Relaxed structures: Fm-3m NaCl(100) on Fm-3m LiH(100)

1 cell of NaCl(100) on 2 of LiH(100), with [01-1] along [001]; the film is strained by +1.7% and +1.7% in the plane and −0.4% along its normal. The learned potential PET-MAD placed the film on the substrate, for up to three pairs of terminations. DFT then relaxed up to 6 Å on each side of the interface, with the rest of the substrate held and the rest of the film rigid, and the same atoms of each slab alone.

The interface (7 Cl, 18 H, 18 Li and 7 Na atoms), relaxed in r2SCAN+rVV10:
50
Lattice="2.822 2.822 0 -2.822 2.822 0 0 0 50.4" pbc="T T F"
H -1.411 1.412 7.505
H 1.411 1.412 7.505
Li -0.001 2.821 7.568
Li 2.821 2.821 7.568
H 0.001 0.001 9.492
Li 1.409 1.412 9.488
H 0.001 2.823 9.492
Li 1.409 4.234 9.488
Li 0 0 11.47
H -1.411 1.411 11.47
H 1.411 1.411 11.47
Li 0 2.822 11.47
H 0 0 13.466
Li -1.411 1.411 13.466
Li 1.411 1.411 13.466
H 0 2.822 13.466
Li 0 0 15.461
H -1.411 1.411 15.461
H 1.411 1.411 15.461
Li 0 2.822 15.461
H 0 0 17.457
Li -1.411 1.411 17.457
Li 1.411 1.411 17.457
H 0 2.822 17.457
H -1.41 1.411 19.446
Li -2.821 2.822 19.447
Li 0.001 2.822 19.431
H -1.41 4.233 19.446
Li -1.409 1.411 21.427
H -2.82 2.822 21.44
H 0.002 2.822 21.408
Li -1.409 4.233 21.427
Li 0.003 2.823 23.246
H -1.407 1.411 23.454
H -1.409 4.234 23.455
Li -2.818 2.821 23.579
Na 0.014 2.799 26.344
Cl 0.013 5.623 26.321
Cl 0.014 2.801 29.104
Na 0.014 5.623 29.077
Na 0.015 2.801 31.859
Cl 0.015 5.623 31.859
Cl 0.015 2.801 34.622
Na 0.015 5.623 34.622
Na 0.015 2.801 37.386
Cl 0.015 5.623 37.386
Cl 0.017 2.801 40.138
Na -2.794 2.808 40.168
Na 0.02 2.803 42.861
Cl 0.019 5.623 42.963

The strained slab of Fm-3m NaCl(100) alone (7 Cl and 7 Na atoms), relaxed in r2SCAN+rVV10:
14
Lattice="2.822 2.822 0 -2.822 2.822 0 0 0 30.24" pbc="T T F"
Cl 0.021 5.618 6.781
Na 0.019 2.793 6.886
Cl 0.02 2.802 9.602
Na 0.017 5.622 9.57
Cl -2.801 2.803 12.355
Na 0.021 2.803 12.355
Na -2.801 2.803 15.119
Cl 0.021 2.803 15.119
Cl -2.801 2.803 17.882
Na 0.021 2.803 17.882
Cl 0.023 2.803 20.634
Na -2.788 2.81 20.665
Na 0.026 2.805 23.357
Cl -2.796 2.803 23.459
